Relaxed structures from a DFT study of Mo(N(CH3)2)2 adsorbed on Si-terminated tetragonal MoSi2(112)

They can include metastable forms and reference structures, such as a clean host or a free molecule. Learned potentials proposed many of the starting structures, and made any amorphous part.

A slab (C4H12Mo25N2Si60), relaxed in rev-vdW-DF2 with the first 48 atoms held:
103
Lattice="12.8556 0 0 -3.222 9.6417 0 0 0 25" pbc="T T F"
Si 3.178 3.18 6
Si 9.606 3.18 6
Si -0.039 6.394 6
Si 6.389 6.394 6
Si 3.172 9.608 6
Si 9.6 9.608 6
Si 5.609 2.397 6.673
Si 12.036 2.397 6.673
Si 2.392 5.611 6.673
Si 8.82 5.611 6.673
Si -0.825 8.825 6.673
Si 5.603 8.825 6.673
Mo 1.581 1.583 7.321
Mo 8.009 1.583 7.321
Mo 4.793 4.797 7.321
Mo 11.22 4.797 7.321
Mo 1.576 8.011 7.321
Mo 8.004 8.011 7.321
Si 3.982 0.769 7.968
Si 10.41 0.769 7.968
Si 0.765 3.983 7.968
Si 7.193 3.983 7.968
Si 3.977 7.197 7.968
Si 10.404 7.197 7.968
Si 3.196 3.199 8.641
Si 9.624 3.199 8.641
Si -0.02 6.413 8.641
Si 6.407 6.413 8.641
Si 3.191 9.627 8.641
Si 9.619 9.627 8.641
Mo 5.597 2.385 9.289
Mo 12.024 2.385 9.289
Mo 2.38 5.599 9.289
Mo 8.808 5.599 9.289
Mo -0.836 8.813 9.289
Mo 5.591 8.813 9.289
Si 1.57 1.571 9.937
Si 7.997 1.571 9.937
Si 4.781 4.785 9.937
Si 11.209 4.785 9.937
Si 1.564 7.999 9.937
Si 7.992 7.999 9.937
Si 4 0.787 10.609
Si 10.428 0.787 10.609
Si 0.784 4.001 10.609
Si 7.212 4.001 10.609
Si 3.995 7.215 10.609
Si 10.423 7.215 10.609
Mo 9.609 9.615 11.239
Mo 3.189 3.188 11.297
Mo 9.622 3.196 11.278
Mo -0.032 6.42 11.263
Mo 6.397 6.404 11.259
Mo 3.197 9.609 11.25
Si 2.368 5.629 11.849
Si 8.815 5.62 11.847
Si 5.601 8.834 11.847
Si 5.612 2.383 11.85
Si 12.037 2.399 11.856
Si -0.809 8.817 11.853
Si 1.587 1.58 12.567
Si 4.804 4.792 12.694
Si 11.229 4.782 12.748
Si 8.008 8 12.72
Si 8.006 1.567 12.757
Si 1.566 8.001 12.793
Mo 4.038 0.781 13.164
Mo 10.447 0.808 13.178
Mo 0.78 4.02 13.166
Mo 7.218 4.025 13.171
Mo -2.416 7.229 13.173
Mo 4.021 7.231 13.171
Si 3.204 9.595 13.847
Si 9.632 9.624 13.805
Si 9.619 3.152 13.875
Si -0.028 6.383 13.863
Si 6.421 6.367 13.854
Si 3.127 3.084 13.996
Si 5.714 2.382 14.307
Si 2.6 5.507 14.288
Si 9 5.558 14.316
Si 5.81 8.747 14.322
Si -0.808 8.896 14.446
Si -0.703 2.381 14.456
Mo 1.532 1.501 15.046
N -0.99 9.255 16.248
N -0.347 2.204 16.258
H 4.194 0.395 16.407
H 0.424 4.169 16.406
H 11.5 0.353 16.47
H 10.019 8.237 16.452
C 11.699 1.265 17.047
C -0.125 3.442 17.021
C -1.926 8.437 17.031
C 0.246 9.481 17.016
H 10.726 1.72 17.312
H -1.088 3.895 17.326
H -1.466 7.464 17.291
H 0.703 8.519 17.318
H 3.244 0.419 17.929
H 0.46 3.225 17.932
H 12.225 1 17.979
H -2.195 8.956 17.967

A slab (C4H12Mo25N2Si60), relaxed in rev-vdW-DF2 with the first 48 atoms held:
103
Lattice="12.8556 0 0 -3.222 9.6417 0 0 0 25" pbc="T T F"
Si 3.178 3.18 6
Si 9.606 3.18 6
Si -0.039 6.394 6
Si 6.389 6.394 6
Si 3.172 9.608 6
Si 9.6 9.608 6
Si 5.609 2.397 6.673
Si 12.036 2.397 6.673
Si 2.392 5.611 6.673
Si 8.82 5.611 6.673
Si -0.825 8.825 6.673
Si 5.603 8.825 6.673
Mo 1.581 1.583 7.321
Mo 8.009 1.583 7.321
Mo 4.793 4.797 7.321
Mo 11.22 4.797 7.321
Mo 1.576 8.011 7.321
Mo 8.004 8.011 7.321
Si 3.982 0.769 7.968
Si 10.41 0.769 7.968
Si 0.765 3.983 7.968
Si 7.193 3.983 7.968
Si 3.977 7.197 7.968
Si 10.404 7.197 7.968
Si 3.196 3.199 8.641
Si 9.624 3.199 8.641
Si -0.02 6.413 8.641
Si 6.407 6.413 8.641
Si 3.191 9.627 8.641
Si 9.619 9.627 8.641
Mo 5.597 2.385 9.289
Mo 12.024 2.385 9.289
Mo 2.38 5.599 9.289
Mo 8.808 5.599 9.289
Mo -0.836 8.813 9.289
Mo 5.591 8.813 9.289
Si 1.57 1.571 9.937
Si 7.997 1.571 9.937
Si 4.781 4.785 9.937
Si 11.209 4.785 9.937
Si 1.564 7.999 9.937
Si 7.992 7.999 9.937
Si 4 0.787 10.609
Si 10.428 0.787 10.609
Si 0.784 4.001 10.609
Si 7.212 4.001 10.609
Si 3.995 7.215 10.609
Si 10.423 7.215 10.609
Mo 3.195 3.187 11.258
Mo 9.614 3.192 11.25
Mo -0.032 6.401 11.299
Mo 6.403 6.418 11.292
Mo 3.179 9.618 11.264
Mo 9.604 9.626 11.275
Si 5.606 2.394 11.848
Si 12.046 2.396 11.847
Si 8.819 5.603 11.835
Si 2.393 5.607 11.854
Si -0.834 8.834 11.861
Si 5.605 8.825 11.857
Si 11.214 4.8 12.56
Si 1.576 1.585 12.746
Si 7.989 1.591 12.706
Si 4.774 4.794 12.732
Si 1.574 8.015 12.705
Si 8.002 8.03 12.747
Mo 4.018 0.809 13.177
Mo 10.447 0.827 13.188
Mo 0.81 4.015 13.161
Mo 7.226 4.016 13.164
Mo 4.004 7.243 13.184
Mo 10.427 7.196 13.18
Si 9.587 3.237 13.847
Si 6.36 0 13.857
Si 3.168 3.204 13.857
Si 6.336 6.422 13.884
Si 9.632 9.625 13.866
Si -0.074 6.355 13.964
Si 5.588 2.547 14.336
Si 11.978 2.559 14.322
Si 2.431 5.678 14.341
Si -0.746 8.838 14.342
Si 5.502 9.079 14.34
Si 8.662 5.813 14.382
Mo 11.176 4.827 15.178
N 9.215 5.528 16.12
H 8.368 3.59 16.319
H 9.861 7.54 16.341
N -0.767 4.396 16.875
C 8.541 4.489 16.925
H -0.58 6.513 16.944
C 9.349 6.762 16.926
H 12.071 2.313 17.153
H 0.836 3.072 17.246
H 8.351 7.137 17.215
H 7.563 4.859 17.282
H 0.905 5.615 17.349
C -0.237 3.201 17.497
C -0.198 5.609 17.453
H 9.17 4.229 17.792
H 9.923 6.552 17.841
H -0.452 5.696 18.527
H -0.32 3.26 18.598
